Relaxed structures: F-43m CdSe(110) on Pnma Ca2SiO4(100)

4 cells of CdSe(110) on 3 of Ca2SiO4(100), with [1-10] along [01-1]; the film is strained by +1.7% and −4.4% in the plane and +1.3% along its normal. The learned potential PET-MAD placed the film on the substrate, for up to three pairs of terminations. DFT then relaxed up to 6 Å on each side of the interface, with the rest of the substrate held and the rest of the film rigid, and the same atoms of each slab alone.

The interface (48 Ca, 44 Cd, 96 O, 44 Se and 24 Si atoms), relaxed in r2SCAN+rVV10:
256
Lattice="5.0723 6.7451 0 -10.1446 6.7451 0 0 0 60.48" pbc="T T F"
Ca -2.782 5.062 7.777
Ca 2.29 5.062 7.777
Ca -2.782 11.807 7.777
O -3.54 3.062 8.136
O 1.532 3.062 8.136
O -8.616 7.059 8.134
O -3.544 7.059 8.134
O 1.528 7.059 8.134
O -3.54 9.807 8.136
Si -8.037 8.432 8.833
Si -2.964 8.432 8.833
Si 2.108 8.432 8.833
O -1.367 1.685 9.034
O -6.439 8.431 9.034
O -1.367 8.431 9.034
O -6.552 5.06 9.469
O -1.479 5.06 9.469
O 3.593 5.06 9.469
Ca -0.057 0.055 9.905
Ca -0.056 3.319 9.903
Ca -5.129 6.8 9.905
Ca -0.057 6.8 9.905
Ca -5.128 10.064 9.903
Ca -0.056 10.064 9.903
O -8.737 8.431 10.348
O -3.665 8.431 10.348
O 1.408 8.431 10.348
O -3.797 5.059 10.863
O 1.275 5.059 10.863
O -3.797 11.804 10.863
Si -7.254 5.059 10.991
Si -2.182 5.059 10.991
Si 2.891 5.059 10.991
O -1.531 3.753 11.724
O -6.604 6.364 11.726
O -1.532 6.364 11.726
O 3.541 6.364 11.726
O -6.603 10.498 11.724
O -1.531 10.498 11.724
Ca -2.501 1.687 12.296
Ca -7.573 8.432 12.296
Ca -2.501 8.432 12.296
Ca -5.019 5.059 12.993
Ca 0.053 5.059 12.993
Ca -5.019 11.804 12.993
O -4.044 3 13.623
O 1.028 3 13.623
O -9.117 7.117 13.623
O -4.044 7.117 13.623
O 1.028 7.117 13.623
O -4.044 9.745 13.623
O -1.26 1.686 14.405
Si 0.366 1.686 14.362
O -6.332 8.431 14.405
Si -4.707 8.431 14.362
O -1.26 8.431 14.405
Si 0.366 8.431 14.362
O -6.099 5.059 15.006
O -1.026 5.059 15.006
O -6.099 11.804 15.006
Ca -2.536 3.373 15.444
Ca 2.536 3.373 15.444
Ca -7.609 6.745 15.444
Ca -2.536 6.745 15.444
Ca 2.536 6.745 15.444
Ca -2.536 10.118 15.444
O 1.026 1.686 15.881
O -4.046 8.431 15.881
O 1.026 8.431 15.881
Si -5.438 5.059 16.525
O -3.812 5.059 16.483
Si -0.366 5.059 16.525
O 1.26 5.059 16.483
Si -5.438 11.804 16.525
O -3.812 11.804 16.483
O -1.028 3.745 17.264
O -6.1 6.373 17.264
O -1.028 6.373 17.264
O 4.044 6.373 17.264
O -6.1 10.49 17.264
O -1.028 10.49 17.264
Ca -0.053 1.686 17.894
Ca -5.126 8.431 17.894
Ca -0.053 8.431 17.894
Ca -2.59 5.059 18.58
Ca 2.483 5.059 18.58
Ca -2.59 11.804 18.58
O -3.564 3 19.21
O 1.508 3 19.21
O -8.636 7.117 19.21
O -3.564 7.117 19.21
O 1.508 7.117 19.21
O -3.564 9.745 19.21
Si -7.974 8.431 19.949
Si -2.902 8.431 19.949
Si 2.17 8.431 19.949
O -1.276 1.686 19.991
O -6.348 8.431 19.991
O -1.276 8.431 19.991
O -6.582 5.059 20.593
O -1.51 5.059 20.593
O 3.563 5.059 20.593
Ca 0 0 21.03
Ca -5.072 3.373 21.03
Ca 0 3.373 21.03
Ca -5.072 6.745 21.03
Ca 0 6.745 21.03
Ca -5.072 10.118 21.03
O -8.635 8.431 21.468
O -3.563 8.431 21.468
O 1.51 8.431 21.468
Si -7.243 5.059 22.112
O -3.796 5.059 22.069
Si -2.17 5.059 22.112
O 1.276 5.059 22.069
Si 2.902 5.059 22.112
O -3.796 11.804 22.069
O -1.508 3.745 22.851
O -6.581 6.373 22.851
O -1.508 6.373 22.851
O 3.564 6.373 22.851
O -6.581 10.49 22.851
O -1.508 10.49 22.851
Ca -2.483 1.686 23.481
Ca -7.555 8.431 23.481
Ca -2.483 8.431 23.481
Ca -5.004 5.03 24.141
Ca 0.072 5.069 24.165
Ca -5.052 11.812 24.171
O -4.065 2.972 24.746
O 1.033 2.998 24.814
O -9.117 7.116 24.759
O -4.106 7.14 24.767
O 1.037 7.114 24.778
O -4.074 9.753 24.792
Si 0.382 1.675 25.529
Si -4.751 8.445 25.517
Si 0.367 8.416 25.502
O -1.237 1.657 25.558
O -1.259 8.41 25.645
O -6.37 8.47 25.601
O -6.224 4.955 26.047
O -1.133 5.122 26.071
O -6.084 11.807 26.252
Ca -7.616 6.697 26.489
Ca -2.491 3.361 26.558
Ca 2.467 3.446 26.647
Ca -2.639 6.687 26.562
Ca -2.623 10.102 26.592
Ca 2.578 6.772 26.67
O 1.076 1.627 27.044
O -4.099 8.429 27.05
O 1.052 8.442 27.022
O -3.859 4.962 27.321
O 1.211 5.188 27.36
Si -5.441 4.987 27.503
Si -0.376 5.046 27.542
O -3.812 11.803 27.659
Si -5.444 11.846 27.77
O -0.781 3.598 28.133
O -6.016 6.349 28.198
O -1.106 6.307 28.385
O -1.022 10.472 28.359
O 4.172 6.455 28.509
O -6.132 10.544 28.542
Ca -0.255 8.395 28.725
Ca -5.381 8.383 28.893
Ca -0.001 1.69 29.011
Cd -7.586 5.221 29.614
Cd -1.47 5.74 30.634
Se -3.803 9.971 30.709
Se -1.948 3.217 30.788
Se -7.515 7.519 30.825
Cd -6.126 11.266 30.801
Se 0.881 6.878 30.896
Cd 0.954 9.256 31.909
Cd -5.895 6.544 32.637
Se -3.182 6.709 32.627
Se 2.102 3.635 32.678
Se 4.49 6.661 32.669
Cd -0.343 2.576 32.774
Cd -3.028 9.296 33.091
Se -0.734 10.597 33.193
Cd 1.969 6.185 33.259
Se -1.724 3.455 34.942
Cd -2.043 6.08 34.939
Se -7 6.934 35.045
Cd -7.019 9.549 34.974
Cd -4.444 12.862 34.962
Se -4.464 10.227 35.075
Cd -4.274 2.881 35.154
Se 0.47 7.006 35.18
Cd -0.626 2.77 37.219
Se 1.906 3.52 37.219
Cd -5.698 6.142 37.219
Cd 1.91 6.142 37.219
Se -3.167 6.893 37.219
Se 4.442 6.893 37.219
Cd -3.162 9.515 37.219
Se -0.63 10.265 37.219
Se -1.899 3.52 39.406
Cd -1.894 6.142 39.407
Se -6.971 6.893 39.406
Se 0.638 6.893 39.406
Cd -6.966 9.515 39.407
Cd 0.642 9.515 39.407
Se -4.435 10.265 39.406
Cd -4.43 12.887 39.407
Cd -0.626 2.77 41.595
Se 1.906 3.52 41.594
Cd -5.698 6.142 41.595
Cd 1.91 6.142 41.595
Se -3.167 6.893 41.594
Se 4.442 6.893 41.594
Cd -3.162 9.515 41.595
Se -0.63 10.265 41.594
Se -1.899 3.52 43.782
Cd -1.894 6.142 43.783
Se -6.971 6.893 43.782
Se 0.638 6.893 43.782
Cd -6.966 9.515 43.783
Cd 0.642 9.515 43.783
Se -4.435 10.265 43.782
Cd -4.43 12.887 43.783
Cd -0.626 2.77 45.97
Se 1.906 3.52 45.969
Cd -5.698 6.142 45.97
Cd 1.91 6.142 45.97
Se -3.167 6.893 45.969
Se 4.442 6.893 45.969
Cd -3.162 9.515 45.97
Se -0.63 10.265 45.969
Cd -1.842 6.135 48.1
Cd -6.914 9.507 48.1
Cd 0.694 9.507 48.1
Cd -4.378 12.88 48.1
Se -1.85 3.508 48.193
Se -6.922 6.881 48.193
Se 0.687 6.881 48.193
Se -4.386 10.254 48.193
Se 1.913 3.51 50.27
Se -3.159 6.883 50.27
Se 4.449 6.883 50.27
Se -0.623 10.255 50.27
Cd -0.629 2.755 50.463
Cd -5.702 6.128 50.463
Cd 1.907 6.128 50.463
Cd -3.166 9.5 50.463
Cd -1.463 5.922 51.962
Cd -6.536 9.294 51.962
Cd 1.073 9.294 51.962
Cd -3.999 12.667 51.962
Se -1.73 3.471 52.723
Se -6.803 6.844 52.723
Se 0.806 6.844 52.723
Se -4.266 10.217 52.723

The strained slab of F-43m CdSe(110) alone (44 Cd and 44 Se atoms), relaxed in r2SCAN+rVV10:
88
Lattice="5.0723 6.7451 0 -10.1446 6.7451 0 0 0 35.84" pbc="T T F"
Se -1.734 3.475 6.794
Se -6.81 6.845 6.794
Se 0.8 6.849 6.793
Se -4.272 10.217 6.792
Cd -1.468 5.925 7.553
Cd -6.542 9.294 7.553
Cd 1.067 9.3 7.555
Cd -4.009 12.666 7.553
Cd 1.903 6.133 9.049
Cd -0.631 2.758 9.051
Cd -5.709 6.13 9.053
Cd -3.171 9.5 9.05
Se 1.908 3.517 9.245
Se -3.168 6.884 9.246
Se 4.443 6.889 9.247
Se -0.631 10.258 9.247
Se -1.856 3.51 11.32
Se -6.929 6.887 11.322
Se 0.68 6.882 11.32
Se -4.392 10.256 11.32
Cd -1.849 6.137 11.414
Cd -6.92 9.513 11.414
Cd 0.688 9.509 11.415
Cd -4.384 12.883 11.415
Cd -0.634 2.773 13.545
Se 1.897 3.523 13.545
Cd -5.707 6.145 13.545
Cd 1.902 6.145 13.545
Se -3.175 6.896 13.545
Se 4.433 6.896 13.545
Cd -3.171 9.518 13.545
Se -0.639 10.268 13.545
Se -1.907 3.523 15.732
Cd -1.903 6.145 15.733
Se -6.979 6.896 15.732
Se 0.629 6.896 15.732
Cd -6.975 9.518 15.733
Cd 0.634 9.518 15.733
Se -4.443 10.268 15.732
Cd -4.439 12.89 15.733
Cd -0.634 2.773 17.921
Se 1.897 3.523 17.92
Cd -5.707 6.145 17.921
Cd 1.902 6.145 17.921
Se -3.175 6.896 17.92
Se 4.433 6.896 17.92
Cd -3.171 9.518 17.921
Se -0.639 10.268 17.92
Se -1.907 3.523 20.108
Cd -1.903 6.145 20.108
Se -6.979 6.896 20.108
Se 0.629 6.896 20.108
Cd -6.975 9.518 20.108
Cd 0.634 9.518 20.108
Se -4.443 10.268 20.108
Cd -4.439 12.89 20.108
Cd -0.634 2.773 22.296
Se 1.897 3.523 22.295
Cd -5.707 6.145 22.296
Cd 1.902 6.145 22.296
Se -3.175 6.896 22.295
Se 4.433 6.896 22.295
Cd -3.171 9.518 22.296
Se -0.639 10.268 22.295
Cd -1.85 6.138 24.426
Cd -6.923 9.51 24.426
Cd 0.686 9.51 24.426
Cd -4.387 12.883 24.426
Se -1.858 3.511 24.518
Se -6.93 6.884 24.518
Se 0.678 6.884 24.518
Se -4.394 10.256 24.518
Se 1.904 3.513 26.596
Se -3.168 6.886 26.596
Se 4.44 6.885 26.596
Se -0.632 10.258 26.596
Cd -0.638 2.758 26.789
Cd -5.71 6.13 26.789
Cd 1.898 6.13 26.789
Cd -3.174 9.503 26.789
Cd -1.472 5.925 28.288
Cd -6.544 9.297 28.288
Cd 1.064 9.297 28.288
Cd -4.008 12.67 28.288
Se -1.739 3.474 29.049
Se -6.811 6.847 29.049
Se 0.797 6.847 29.049
Se -4.275 10.219 29.049
